Relaxed point defects in LiGe2N3 (Imm2)

Each is one defect in a periodic cell, named by the atoms that it adds and removes. Nearby atoms may have rearranged, and its site needn't be the most stable one. Unless it was free, the lattice is the bulk crystal's, which may come from another functional.

Ge in place of one N atom (Ge25Li12N35, charge -1), loosely relaxed in r2SCAN:
72
Lattice="4.6271 -4.7284 -6.7686 4.6271 -4.7284 6.7686 -3.0848 -9.4568 0" pbc="T T T"
Ge 1.558 -12.92 -5.947
N 4.619 -6.521 -5.514
Li 3.076 -9.487 -4.561
Ge 3.084 -15.707 -4.454
Ge 3.172 -12.683 -4.411
Ge 3.079 -6.259 -4.439
Ge 3.003 -3.257 -4.43
N 3.162 -14.23 -3.421
N 3.002 -4.785 -3.4
N 0.003 -11.186 -3.306
N 3.117 -11.149 -3.273
N 3.084 -7.781 -3.314
N 6.159 -7.765 -3.327
Li 1.548 -14.182 -2.267
Li 4.677 -14.142 -2.269
Ge 1.547 -10.993 -2.238
Ge 4.636 -10.946 -2.213
Ge 1.542 -7.927 -2.242
Ge 4.628 -7.909 -2.231
Ge 7.704 -7.88 -2.246
Li 1.466 -4.735 -2.239
N 7.683 -9.453 -1.358
N -1.512 -9.45 -1.373
N 1.535 -9.459 -1.281
N 4.567 -15.798 -1.154
N 4.647 -9.423 -1.246
N 4.638 -12.426 -1.051
N 1.543 -6.449 -1.068
N 4.619 -6.425 -1.064
N 1.544 -12.46 -1.048
N 1.52 -2.98 -1.046
Ge 6.177 -15.595 -0.084
Ge 3.086 -15.708 0.01
Ge 3.093 -12.635 0.024
Ge 6.181 -12.554 0.016
Li -0.036 -9.443 -0.036
Li 3.078 -9.438 -0.033
Li 6.214 -9.403 -0.017
Ge -0.005 -6.304 0.006
Ge 3.078 -6.245 -0.001
Ge -0.011 -3.237 0.045
Ge 3.076 -3.168 0.02
N 6.187 -14.091 0.933
N 3.089 -14.172 0.972
N 0.001 -4.777 0.971
N 3.076 -4.712 0.961
N -0.01 -11.149 1.201
N 3.087 -11.15 1.196
N 6.185 -11.096 1.205
N 0.069 -7.764 1.194
N 3.076 -7.721 1.173
N 6.101 -7.72 1.2
Li 1.541 -14.162 2.213
Li 4.652 -14.201 2.196
Ge 4.595 -7.904 2.243
Li 1.534 -4.726 2.218
Ge 1.539 -10.961 2.272
Ge 4.633 -10.961 2.276
Ge 1.562 -7.91 2.257
N 1.573 -9.432 3.228
N 4.611 -9.423 3.217
N 4.646 -12.467 3.418
N 1.536 -12.446 3.436
N 1.524 -6.436 3.435
N 4.619 -6.427 3.42
Ge 3.091 -15.718 4.48
Ge 3.091 -12.612 4.499
Li 3.108 -9.399 4.458
Ge 3.068 -6.246 4.467
N 3.158 -11.068 5.588
N 3.101 -7.686 5.705
Li 4.624 -5.286 6.415

Ge in place of one N atom (Ge25Li12N35, charge -3), loosely relaxed in r2SCAN:
72
Lattice="4.6271 -4.7284 -6.7686 4.6271 -4.7284 6.7686 -3.0848 -9.4568 0" pbc="T T T"
Ge 1.548 -12.496 -6.1
N 4.623 -6.471 -5.535
Ge 3.081 -15.69 -4.459
Ge 3.128 -12.638 -4.494
Li 3.137 -9.477 -4.495
Ge 3.068 -6.221 -4.467
N 3.145 -14.176 -3.484
N 3.037 -4.729 -3.452
N 6.134 -7.778 -3.375
N -0.01 -11.196 -3.274
N 3.129 -11.158 -3.253
N 3.097 -7.726 -3.315
Li 1.557 -14.16 -2.28
Ge 1.549 -7.923 -2.26
Li 4.683 -14.145 -2.228
Ge -1.539 -11.03 -2.243
Ge 1.549 -10.99 -2.243
Ge 4.632 -10.941 -2.178
Ge 4.628 -7.866 -2.235
Ge 7.658 -7.884 -2.214
Li 1.502 -4.742 -2.246
N -1.51 -9.497 -1.329
N 1.549 -9.452 -1.283
N 7.663 -9.463 -1.338
N 4.637 -9.385 -1.254
N 4.346 -15.843 -1.205
N 1.6 -6.449 -1.067
N 4.57 -6.396 -1.059
N 1.543 -12.458 -1.031
N 4.618 -12.381 -0.996
N 1.536 -3.029 -1.022
Ge 6.17 -15.084 -0.323
Li -0.009 -9.442 -0.022
Li 3.08 -9.435 -0.017
Li 6.192 -9.374 -0.015
Ge 0.052 -6.319 0.007
Ge 3.079 -6.254 0.029
Ge 6.116 -6.272 0.024
Ge 3.087 -3.19 0.048
Ge 3.09 -12.638 0.054
Ge 6.18 -12.601 0.083
Ge -0.005 -3.231 0.068
N 3.067 -14.182 0.992
N 0.028 -4.783 0.982
N 3.088 -4.724 1.009
N 0.002 -11.162 1.217
N 3.08 -11.155 1.229
N 6.171 -11.017 1.191
N 0.098 -7.768 1.209
N 3.077 -7.73 1.211
N 6.066 -7.727 1.228
N 6.2 -13.946 1.269
Li 1.537 -4.746 2.241
Li 1.547 -14.174 2.263
Li 4.616 -14.218 2.257
Ge 1.542 -10.989 2.316
Ge 4.639 -10.974 2.303
Ge 1.559 -7.925 2.295
Ge 4.591 -7.93 2.292
Ge 7.669 -7.937 2.272
N 1.56 -9.452 3.236
N 4.587 -9.443 3.27
N 4.647 -12.496 3.412
N 1.535 -12.463 3.497
N 1.531 -6.45 3.475
N 4.618 -6.445 3.455
Li 3.042 -9.436 4.544
Ge 3.078 -6.266 4.522
Ge 3.12 -12.636 4.562
N 3.343 -11.134 5.57
N 3.119 -7.67 5.759
Li 4.61 -5.094 6.524

Ge in place of one N atom (Ge25Li12N35, charge +2, atomic moments summing to 0.7 μB), loosely relaxed in r2SCAN:
72
Lattice="4.6271 -4.7284 -6.7686 4.6271 -4.7284 6.7686 -3.0848 -9.4568 0" pbc="T T T"
N 1.515 -12.691 -5.589
N 4.593 -6.46 -5.578
Ge 2.233 -9.477 -5.533
Ge 3.064 -15.723 -4.516
Ge 3.063 -12.722 -4.493
Ge 3.066 -6.212 -4.482
Ge 3.06 -3.246 -4.491
Li 3.958 -9.424 -3.969
N 3.085 -14.227 -3.509
N 3.071 -4.729 -3.474
N 6.12 -7.763 -3.358
N 0.003 -11.207 -3.335
N 3.084 -11.204 -3.336
N 3.09 -7.705 -3.311
Li 1.542 -14.172 -2.268
Li 4.643 -14.199 -2.272
Ge 1.526 -7.92 -2.265
Li 1.503 -4.731 -2.287
Ge 1.535 -10.993 -2.249
Ge 4.633 -11.018 -2.231
Ge 4.632 -7.847 -2.188
N -1.552 -9.492 -1.355
N 1.525 -9.45 -1.315
N 4.595 -9.445 -1.339
N 7.695 -9.438 -1.348
N 4.618 -15.931 -1.09
N 1.542 -12.467 -1.062
N 4.632 -12.461 -1.054
N 1.506 -6.428 -1.069
N 1.506 -3.044 -1.072
N 4.626 -6.398 -1.029
Ge 6.169 -16.013 -0.06
Li -0.03 -9.471 -0.075
Li 3.06 -9.447 -0.06
Li 6.163 -9.368 -0.084
Ge -0.063 -6.365 -0.057
Ge -0.058 -3.118 -0.057
Ge 3.101 -15.722 0.026
Ge 3.079 -12.622 0.022
Ge 6.189 -12.373 -0.029
Ge 3.053 -6.261 0.011
Ge 3.068 -3.174 -0.005
N -0.403 -4.742 0.86
N 3.029 -4.715 0.94
N 3.199 -14.171 0.951
N -0.031 -11.159 1.164
N 3.073 -11.141 1.175
N 6.152 -10.953 1.182
N -0.038 -7.762 1.177
N 3.061 -7.742 1.164
N 6.163 -7.74 1.186
Li 1.549 -14.179 2.153
Ge 1.517 -10.968 2.237
Ge 1.52 -7.929 2.24
Ge 4.604 -7.924 2.243
Li 1.653 -4.715 2.24
Ge 4.6 -10.928 2.265
Li 4.436 -14.212 2.402
N 1.512 -9.447 3.206
N 4.585 -9.421 3.25
N 1.518 -12.481 3.37
N 4.644 -12.465 3.38
N 1.5 -6.409 3.381
N 4.629 -6.416 3.372
Ge 3.07 -12.716 4.416
Ge 3.083 -6.203 4.418
Li 3.025 -9.45 4.467
Ge 6.147 -6.304 4.485
Ge 3.068 -3.196 4.454
N 3.068 -11.275 5.608
N 3.068 -7.648 5.612
Li 4.608 -4.811 6.671

Ge in place of one N atom (Ge25Li12N35, charge +4, atomic moments summing to 0.7 μB), loosely relaxed in r2SCAN:
72
Lattice="4.6271 -4.7284 -6.7686 4.6271 -4.7284 6.7686 -3.0848 -9.4568 0" pbc="T T T"
N 4.632 -6.376 -5.624
Ge -0.025 -12.552 -4.465
Li 3.056 -9.415 -4.48
Ge 3.06 -6.214 -4.481
Ge 3.175 -12.604 -4.349
N 3.121 -4.645 -3.572
N 3.027 -14.175 -3.527
N 0.048 -11.063 -3.313
N 3.079 -11.096 -3.284
N 3.089 -7.674 -3.311
N 6.162 -7.719 -3.305
Li 4.61 -14.112 -2.266
Li 1.545 -4.699 -2.259
Li 1.516 -14.139 -2.241
Ge 1.562 -10.934 -2.175
Ge 4.629 -10.93 -2.203
Ge 1.545 -7.871 -2.222
Ge 4.613 -7.858 -2.213
N -1.612 -9.449 -1.251
N 1.535 -9.393 -1.257
N 4.661 -9.397 -1.272
N 7.799 -9.441 -1.239
N 4.628 -12.421 -1.056
N 4.609 -15.893 -1.036
N 1.541 -12.431 -1.05
N 1.526 -6.406 -1.033
N 4.611 -6.388 -1.043
N 1.518 -2.962 -1.029
Ge 6.147 -15.459 -0.126
Ge 3.041 -15.655 0.046
Ge 0.012 -12.618 0.038
Ge 3.081 -12.602 0.036
Ge 6.16 -12.54 0.023
Li 0.044 -9.45 0.002
Li 3.098 -9.411 -0.014
Li 6.137 -9.404 0.009
Ge 3.073 -6.219 0.045
Ge 6.217 -18.472 0.087
Ge 0.015 -6.308 0.064
Ge 0.004 -3.367 0.066
N 3.107 -14.132 0.99
N 6.191 -14.091 0.992
N 3.066 -4.685 0.994
N -0.024 -4.806 1.076
N 0.009 -11.13 1.204
N 3.085 -11.123 1.207
N 6.162 -11.104 1.215
N -0.017 -7.773 1.232
N 3.084 -7.711 1.211
N 6.176 -7.692 1.194
Li 1.543 -14.143 2.207
Li 4.635 -14.109 2.221
Ge -1.509 -10.983 2.274
Ge 1.552 -10.955 2.275
Ge 4.61 -10.948 2.288
Ge 1.563 -7.935 2.291
Ge 4.625 -7.914 2.271
Li 1.555 -4.706 2.25
N 1.529 -9.445 3.276
N 4.649 -9.422 3.253
N 1.511 -6.404 3.435
N 1.54 -12.45 3.457
N 4.624 -12.439 3.471
N 4.635 -6.405 3.454
Ge 3.031 -6.284 4.438
Ge 3.143 -15.746 4.451
Ge -0.004 -12.594 4.499
Ge 3.086 -12.604 4.489
Li 3.112 -9.415 4.472
N 3.116 -7.682 5.74
N 3.074 -11.203 5.767
Li 4.625 -6.165 5.95

Ge in place of one Li atom (Ge25Li11N36, charge +3), relaxed in r2SCAN:
72
Lattice="4.6271 -4.7284 -6.7686 4.6271 -4.7284 6.7686 -3.0848 -9.4568 0" pbc="T T T"
N 1.544 -12.607 -5.689
N 4.628 -6.308 -5.689
Ge 3.142 -12.666 -4.475
Li 3.087 -9.458 -4.546
Ge 3.029 -6.25 -4.475
N 3.074 -14.198 -3.543
N 3.102 -4.718 -3.543
N 3.1 -7.738 -3.352
N 0.006 -11.154 -3.341
N 3.074 -11.178 -3.349
N 6.166 -7.764 -3.34
Li 1.545 -14.186 -2.278
Li 4.627 -14.171 -2.287
Li 1.546 -4.745 -2.288
Ge 1.553 -10.999 -2.243
Ge 4.622 -11.001 -2.249
Ge 1.549 -7.914 -2.25
Ge 4.617 -7.917 -2.241
N 1.528 -9.455 -1.315
N 4.646 -9.46 -1.313
N -1.595 -9.458 -1.23
N 7.775 -9.46 -1.233
N 4.617 -15.905 -1.068
N 1.544 -12.473 -1.078
N 4.627 -12.477 -1.072
N 1.546 -6.439 -1.073
N 4.627 -6.442 -1.077
N 1.555 -3.012 -1.069
Li 3.086 -9.458 -0.053
Ge 3.062 -15.705 0.013
Ge 6.167 -15.683 -0.041
Ge 3.081 -12.654 0.006
Ge 6.146 -12.669 0.023
Li 0.073 -9.451 -0.017
Li 6.093 -9.466 -0.012
Ge 3.089 -6.262 0.006
Ge 0.024 -6.248 0.021
Ge 0.004 -3.234 -0.042
Ge 3.108 -3.211 0.013
N 3.091 -14.182 0.966
N 6.174 -14.215 0.98
N 0.001 -4.702 0.979
N 3.085 -4.735 0.967
N 0.011 -11.172 1.177
N 3.084 -11.172 1.18
N 6.158 -11.184 1.191
N 0.014 -7.735 1.187
N 3.087 -7.745 1.18
N 6.161 -7.745 1.176
Li 4.621 -14.179 2.208
Li 1.551 -4.737 2.208
Li 4.629 -4.73 2.199
Ge -1.482 -10.99 2.282
Ge 1.557 -10.98 2.253
Ge 4.606 -10.99 2.266
Ge 1.563 -7.927 2.265
Ge 4.613 -7.937 2.252
Ge 7.654 -7.926 2.281
N 1.536 -9.458 3.226
N 4.64 -9.458 3.226
N 4.62 -12.491 3.447
N 1.553 -6.426 3.448
N 1.545 -12.482 3.451
N 4.628 -6.436 3.452
Ge -0.006 -12.591 4.493
Ge 3.095 -12.585 4.501
Li 3.086 -9.46 4.461
Ge 3.077 -6.333 4.501
Ge 6.178 -6.326 4.493
N 3.098 -11.169 5.712
N 3.073 -7.748 5.713
Ge 4.63 -4.73 6.691

Ge in place of one Li atom (Ge25Li11N36, charge +1), loosely relaxed in r2SCAN:
72
Lattice="4.6271 -4.7284 -6.7686 4.6271 -4.7284 6.7686 -3.0848 -9.4568 0" pbc="T T T"
N 1.53 -12.232 -5.496
N 4.606 -6.719 -5.46
Li 3.089 -9.46 -4.551
Ge 3.083 -15.755 -4.49
Ge 3.084 -12.636 -4.485
Ge 3.065 -6.303 -4.475
Ge 3.069 -3.172 -4.5
N 3.052 -14.197 -3.569
N 3.11 -4.729 -3.583
N -0.001 -11.171 -3.312
N 3.096 -11.164 -3.309
N 3.072 -7.765 -3.293
N 6.186 -7.763 -3.293
Li 4.607 -14.166 -2.31
Li 1.554 -4.747 -2.311
Li 4.62 -4.731 -2.299
Ge 1.548 -11.003 -2.238
Ge 4.628 -10.978 -2.24
Ge 1.538 -7.944 -2.237
Ge 4.625 -7.92 -2.231
N -1.536 -9.447 -1.404
N 1.525 -9.474 -1.28
N 4.668 -9.452 -1.276
N 7.805 -9.457 -1.294
N 4.63 -15.879 -1.064
N 1.541 -12.484 -1.071
N 4.623 -12.459 -1.079
N 1.537 -6.462 -1.079
N 4.622 -6.435 -1.069
N 1.528 -3.022 -1.067
Ge 3.075 -15.706 0.009
Ge 6.17 -15.606 -0.004
Ge 3.085 -12.649 0.008
Ge 6.163 -12.584 -0.005
Ge -2.961 -9.459 -0.011
Li 0.006 -9.479 -0.038
Li 3.091 -9.458 -0.048
Li 6.181 -9.438 -0.026
Ge -0.003 -6.338 -0.005
Ge 3.074 -6.264 0.005
Ge -0.011 -3.312 0.003
Ge 3.082 -3.203 0.006
N 3.094 -14.18 0.968
N 6.188 -14.094 0.957
N -0.009 -4.83 0.957
N 3.073 -4.732 0.961
N -0.017 -11.173 1.174
N 3.083 -11.164 1.179
N 6.175 -11.121 1.176
N -0.012 -7.798 1.186
N 3.074 -7.748 1.176
N 6.169 -7.737 1.175
Li 4.644 -14.178 2.205
Ge 1.532 -10.97 2.236
Ge 4.629 -10.973 2.248
Ge 4.618 -7.934 2.237
Li 1.531 -4.737 2.209
Li 4.622 -4.725 2.195
Ge 1.538 -7.927 2.263
N 1.536 -9.457 3.223
N 4.629 -9.449 3.218
N 1.531 -12.461 3.409
N 4.643 -12.462 3.419
N 1.547 -6.432 3.443
N 4.627 -6.443 3.412
Ge 3.088 -12.592 4.438
Ge 0.015 -12.6 4.513
Li 3.084 -9.456 4.458
Ge 3.097 -6.3 4.487
Ge 6.167 -6.323 4.476
N 3.074 -11.185 5.686
N 3.091 -7.736 5.692

Ge in place of one Li atom (Ge25Li11N36, charge +2, atomic moments summing to 0.8 μB), loosely relaxed in r2SCAN:
72
Lattice="4.6271 -4.7284 -6.7686 4.6271 -4.7284 6.7686 -3.0848 -9.4568 0" pbc="T T T"
N 1.536 -12.406 -5.593
N 4.621 -6.509 -5.594
Ge 3.114 -12.65 -4.477
Li 3.087 -9.459 -4.547
Ge 3.048 -6.272 -4.476
N 3.066 -14.198 -3.554
N 3.104 -4.721 -3.56
N 0.003 -11.156 -3.329
N 3.085 -11.169 -3.329
N 3.088 -7.751 -3.327
N 6.175 -7.766 -3.322
Li 4.619 -14.168 -2.299
Li 1.549 -4.749 -2.3
Li 4.625 -4.73 -2.289
Ge 1.55 -10.999 -2.241
Ge 4.626 -10.989 -2.245
Ge 1.544 -7.927 -2.246
Ge 4.621 -7.918 -2.238
N -1.575 -9.459 -1.309
N 1.526 -9.461 -1.299
N 4.657 -9.455 -1.296
N 7.789 -9.461 -1.27
N 4.623 -15.892 -1.068
N 1.542 -12.477 -1.076
N 4.625 -12.467 -1.076
N 1.541 -6.45 -1.075
N 4.625 -6.439 -1.075
N 1.543 -3.021 -1.071
Li 3.088 -9.458 -0.051
Ge 3.069 -15.707 0.01
Ge 6.168 -15.637 -0.022
Ge 3.083 -12.651 0.005
Ge 6.156 -12.624 0.009
Ge -3.043 -9.459 -0.036
Li 0.045 -9.467 -0.021
Li 6.135 -9.451 -0.016
Ge 0.01 -6.295 0.011
Ge 3.082 -6.264 0.005
Ge -0.001 -3.282 -0.023
Ge 3.095 -3.208 0.008
N 3.092 -14.181 0.965
N 6.178 -14.149 0.973
N -0.002 -4.768 0.973
N 3.081 -4.734 0.963
N 0.001 -11.175 1.177
N 3.085 -11.168 1.179
N 6.166 -11.151 1.185
N 0.002 -7.768 1.189
N 3.081 -7.747 1.177
N 6.165 -7.741 1.176
Li 4.628 -14.174 2.208
Ge 1.548 -10.978 2.245
Ge 4.616 -7.936 2.244
Li 1.546 -4.741 2.21
Li 4.627 -4.728 2.197
Ge -1.509 -11.008 2.28
Ge 4.617 -10.983 2.258
Ge 1.552 -7.929 2.263
Ge 7.675 -7.91 2.278
N 1.537 -9.46 3.224
N 4.634 -9.454 3.222
N 1.54 -12.473 3.431
N 4.628 -12.476 3.437
N 1.55 -6.432 3.444
N 4.628 -6.441 3.431
Ge 0.005 -12.596 4.502
Ge 3.09 -12.592 4.478
Li 3.085 -9.458 4.458
Ge 3.087 -6.32 4.492
Ge 6.172 -6.325 4.486
N 3.086 -11.176 5.702
N 3.083 -7.745 5.701

One N vacancy (Ge48Li24N71, charge +1), relaxed in r2SCAN:
143
Lattice="9.2543 0 -9.0248 9.2543 0 9.0248 0 -9.4568 -9.0248" pbc="T T T"
N 7.727 -9.42 -14.861
N 10.781 -9.42 -14.862
Li 6.181 -9.45 -13.591
Li 9.254 -9.443 -13.589
Li 12.326 -9.449 -13.591
Ge 9.253 -6.262 -13.484
N 9.254 -4.728 -12.533
N 6.169 -7.751 -12.339
N 9.253 -7.752 -12.333
N 12.338 -7.751 -12.34
Ge 4.617 -7.927 -11.271
Ge 7.709 -7.938 -11.251
Ge 10.798 -7.938 -11.252
Ge 13.89 -7.928 -11.272
Li 7.704 -4.728 -11.297
Li 10.803 -4.727 -11.297
N 1.543 -9.432 -10.306
N 16.965 -9.433 -10.307
N 4.618 -6.435 -10.099
N 7.706 -6.449 -10.086
N 10.8 -6.449 -10.087
N 13.889 -6.436 -10.099
N 7.707 -3.007 -10.087
N 10.801 -3.007 -10.086
Li 3.086 -9.448 -9.061
Li 15.421 -9.449 -9.062
Ge 6.161 -6.264 -9.014
Ge 9.254 -6.266 -9.012
Ge 12.345 -6.264 -9.015
Ge 6.162 -3.191 -9.015
Ge 9.254 -3.19 -9.012
Ge 12.346 -3.192 -9.014
N 6.132 -4.727 -8.06
N 9.254 -4.728 -8.058
N 12.376 -4.728 -8.06
N 9.253 -7.764 -7.854
N 9.254 -1.692 -7.854
N 3.078 -7.727 -7.845
N 6.162 -7.748 -7.844
N 12.345 -7.748 -7.844
N 15.429 -7.728 -7.846
Ge 1.541 -7.873 -6.765
Ge 4.623 -7.923 -6.762
Ge 7.71 -7.944 -6.776
Ge 10.796 -7.945 -6.776
Ge 13.884 -7.924 -6.763
Ge 16.966 -7.873 -6.765
Li 4.583 -4.727 -6.821
Li 7.696 -4.728 -6.819
Li 10.811 -4.728 -6.819
Li 13.924 -4.728 -6.821
Ge 7.711 -1.512 -6.776
Ge 10.797 -1.512 -6.776
N 7.709 -6.46 -5.603
N 10.798 -6.46 -5.604
N 1.54 -6.421 -5.556
N 4.615 -6.443 -5.585
N 13.893 -6.444 -5.586
N 16.967 -6.422 -5.555
N 4.615 -3.012 -5.586
N 7.709 -2.996 -5.604
N 10.798 -2.996 -5.603
N 13.893 -3.013 -5.586
Ge 3.095 -6.264 -4.473
Ge 6.17 -6.264 -4.521
Ge 9.254 -6.266 -4.529
Ge 12.338 -6.264 -4.521
Ge 15.412 -6.265 -4.472
Ge 3.096 -3.191 -4.472
Ge 6.17 -3.192 -4.521
Ge 9.254 -3.19 -4.529
Ge 12.338 -3.192 -4.521
Ge 15.412 -3.192 -4.472
N 6.164 -4.728 -3.574
N 9.254 -4.728 -3.577
N 12.344 -4.728 -3.575
N 3.088 -4.727 -3.525
N 15.42 -4.728 -3.525
N 6.173 -7.742 -3.336
N 9.253 -7.744 -3.346
N 12.334 -7.741 -3.335
N 3.084 -1.704 -3.314
N 6.174 -1.714 -3.335
N 9.254 -1.712 -3.346
N 12.334 -1.714 -3.336
N 15.423 -1.705 -3.315
Ge 7.719 -7.917 -2.262
Ge 10.787 -7.916 -2.262
Li 4.641 -4.728 -2.3
Li 7.69 -4.726 -2.349
Li 10.818 -4.73 -2.349
Li 13.866 -4.727 -2.3
Ge 7.72 -1.539 -2.263
Ge 10.788 -1.539 -2.262
Ge 1.544 -1.518 -2.226
Ge 4.636 -1.528 -2.247
Ge 13.871 -1.528 -2.247
Ge 16.963 -1.518 -2.227
N 4.627 0.001 -1.285
N 7.711 -0.023 -1.282
N 10.797 -0.023 -1.283
N 13.881 0.001 -1.286
N 7.712 -6.41 -1.1
N 10.796 -6.409 -1.1
N 4.635 -3.02 -1.075
N 7.712 -3.047 -1.1
N 10.796 -3.046 -1.099
N 13.872 -3.02 -1.074
Ge 9.254 -6.096 -0.063
Ge 9.254 -3.36 -0.063
Li 9.253 -9.386 -0.028
Ge 6.177 -6.267 -0.008
Ge 12.33 -6.265 -0.008
Ge 6.177 -3.191 -0.008
Ge 12.33 -3.19 -0.008
Li 9.254 -0.069 -0.029
Li 6.167 -0.007 -0.037
Li 12.341 -0.007 -0.037
N 6.281 -4.728 0.955
N 12.226 -4.727 0.955
N 9.254 -7.552 1.184
N 9.253 -1.904 1.184
N 3.091 -1.708 1.181
N 6.175 -1.729 1.179
N 12.333 -1.728 1.179
N 15.417 -1.708 1.181
Ge 7.712 -1.583 2.259
Ge 10.795 -1.583 2.26
Ge 4.631 -1.533 2.262
Ge 13.877 -1.532 2.262
Li 7.539 -4.73 2.398
Li 10.967 -4.726 2.401
N 4.627 0.001 3.218
N 7.727 -0.036 3.187
N 10.78 -0.036 3.188
N 13.881 0.001 3.219
N 7.713 -3.034 3.47
N 10.795 -3.034 3.47
Li 6.181 -0.006 4.459
Li 9.253 -0.013 4.461
Li 12.325 -0.005 4.459
Ge 9.254 -3.195 4.566
N 9.254 -1.704 5.717

One interstitial Li atom (Ge48Li25N72, charge +1), relaxed in r2SCAN:
145
Lattice="9.2543 0 -9.0248 9.2543 0 9.0248 0 -9.4568 -9.0248" pbc="T T T"
N 10.8 -9.442 -14.82
Li 9.252 -9.454 -13.573
Li 12.339 -9.447 -13.568
Ge 9.253 -6.263 -13.53
N 9.244 -4.732 -12.574
N 6.167 -7.757 -12.352
N 9.255 -7.744 -12.352
N 12.338 -7.742 -12.351
Ge 4.626 -7.93 -11.267
Ge 7.712 -7.936 -11.276
Ge 10.796 -7.92 -11.274
Ge 13.88 -7.921 -11.274
Li 7.706 -4.734 -11.323
Li 10.787 -4.738 -11.339
N 10.791 -9.44 -10.297
N 13.886 -9.44 -10.296
N 4.628 -6.451 -10.095
N 7.707 -6.453 -10.105
N 10.801 -6.435 -10.095
N 13.877 -6.435 -10.096
N 7.71 -3.017 -10.104
N 10.781 -3.018 -10.131
Li 12.338 -9.456 -9.054
Ge 6.168 -6.267 -9.019
Ge 9.244 -6.275 -9.032
Ge 12.339 -6.283 -9.018
Ge 6.171 -3.202 -9.015
Ge 9.247 -3.197 -9.03
N 6.165 -4.735 -8.063
N 9.226 -4.734 -8.087
N 12.34 -4.719 -8.084
N 3.084 -7.748 -7.842
N 6.169 -7.748 -7.841
N 9.254 -7.742 -7.838
N 12.338 -7.741 -7.831
N 15.423 -7.741 -7.838
N 9.25 -1.72 -7.845
Ge 1.541 -7.908 -6.762
Ge 4.626 -7.909 -6.762
Ge 7.71 -7.927 -6.76
Ge 10.793 -7.938 -6.757
Ge 13.884 -7.937 -6.757
Ge 16.967 -7.927 -6.76
Li 10.634 -4.877 -6.82
Li 14.036 -4.876 -6.824
Li 4.625 -4.731 -6.813
Li 7.696 -4.736 -6.813
Ge 7.704 -1.537 -6.759
Ge 10.763 -1.498 -6.755
Li 12.337 -3.494 -6.729
N 4.623 -9.442 -5.796
N 7.718 -0.005 -5.806
N 10.796 -6.455 -5.573
N 13.88 -6.453 -5.573
N 1.542 -6.437 -5.584
N 4.627 -6.438 -5.584
N 7.714 -6.447 -5.584
N 16.963 -6.446 -5.584
N 4.628 -3.022 -5.589
N 7.722 -3.023 -5.589
N 10.829 -3.022 -5.574
N 13.847 -3.022 -5.576
Li 6.173 -0.004 -4.56
Li 6.17 -9.454 -4.548
Ge 3.084 -6.26 -4.503
Ge 6.17 -6.264 -4.505
Ge 9.248 -6.276 -4.492
Ge 12.339 -6.269 -4.488
Ge 15.429 -6.276 -4.493
Ge 3.084 -3.202 -4.511
Ge 6.171 -3.203 -4.511
Ge 9.255 -3.206 -4.499
Ge 15.421 -3.207 -4.499
Ge 12.338 -3.172 -4.371
N 6.179 -4.732 -3.551
N 3.084 -4.729 -3.546
N 9.263 -4.736 -3.546
N 12.339 -4.744 -3.504
N 15.414 -4.736 -3.546
N 9.255 -7.756 -3.326
N 12.338 -7.75 -3.324
N 6.167 -7.744 -3.327
N 3.084 -1.716 -3.342
N 6.175 -1.715 -3.345
N 9.264 -1.718 -3.333
N 12.339 -1.675 -3.281
N 15.413 -1.718 -3.333
Ge 7.712 -7.935 -2.251
Li 4.636 -4.738 -2.315
Li 7.716 -4.733 -2.299
Li 10.784 -4.737 -2.273
Li 13.892 -4.738 -2.273
Ge 1.536 -1.524 -2.276
Ge 4.632 -1.523 -2.276
Ge 7.712 -1.538 -2.258
Ge 16.965 -1.538 -2.257
Ge 10.796 -7.93 -2.241
Ge 10.78 -1.518 -2.216
Ge 13.897 -1.518 -2.215
N 1.542 -0.012 -1.291
N 4.627 -0.011 -1.291
N 7.715 -0.011 -1.295
N 16.962 -0.01 -1.295
N 7.715 -6.451 -1.081
N 10.794 -6.451 -1.07
N 4.642 -3.018 -1.106
N 7.713 -3.017 -1.079
N 10.793 -3.014 -1.068
N 13.883 -3.014 -1.067
Ge 3.085 -3.2 -0.098
Ge 6.178 -6.274 -0.006
Ge 9.253 -6.265 0.007
Ge 12.338 -6.265 0.004
Ge 6.176 -3.197 -0.005
Ge 9.251 -3.202 0.01
Ge 12.338 -3.201 0.012
Li 3.084 -0.023 -0.033
Li 6.174 -0.001 -0.047
Li 9.246 -0.001 -0.032
Li 15.43 0 -0.032
N 6.196 -4.735 0.939
N 9.257 -4.734 0.963
N 12.338 -4.735 0.963
N 9.253 -7.747 1.183
N 3.084 -1.792 1.216
N 6.173 -1.719 1.179
N 9.254 -1.719 1.184
N 12.338 -1.718 1.184
N 15.424 -1.72 1.184
Li 7.725 -4.735 2.212
Li 10.797 -4.73 2.213
Ge 4.66 -1.498 2.269
Ge 7.719 -1.537 2.266
Ge 10.797 -1.542 2.263
Ge 13.88 -1.541 2.263
N 7.706 -0.005 3.22
N 10.795 -0.009 3.222
N 13.883 -0.009 3.222
N 7.7 -3.023 3.437
N 10.794 -3.022 3.437
Ge 9.252 -3.204 4.515
Li 9.249 -0.003 4.466
Li 12.339 -0.001 4.467
N 9.247 -1.715 5.681
Li 9.248 -0.001 8.977
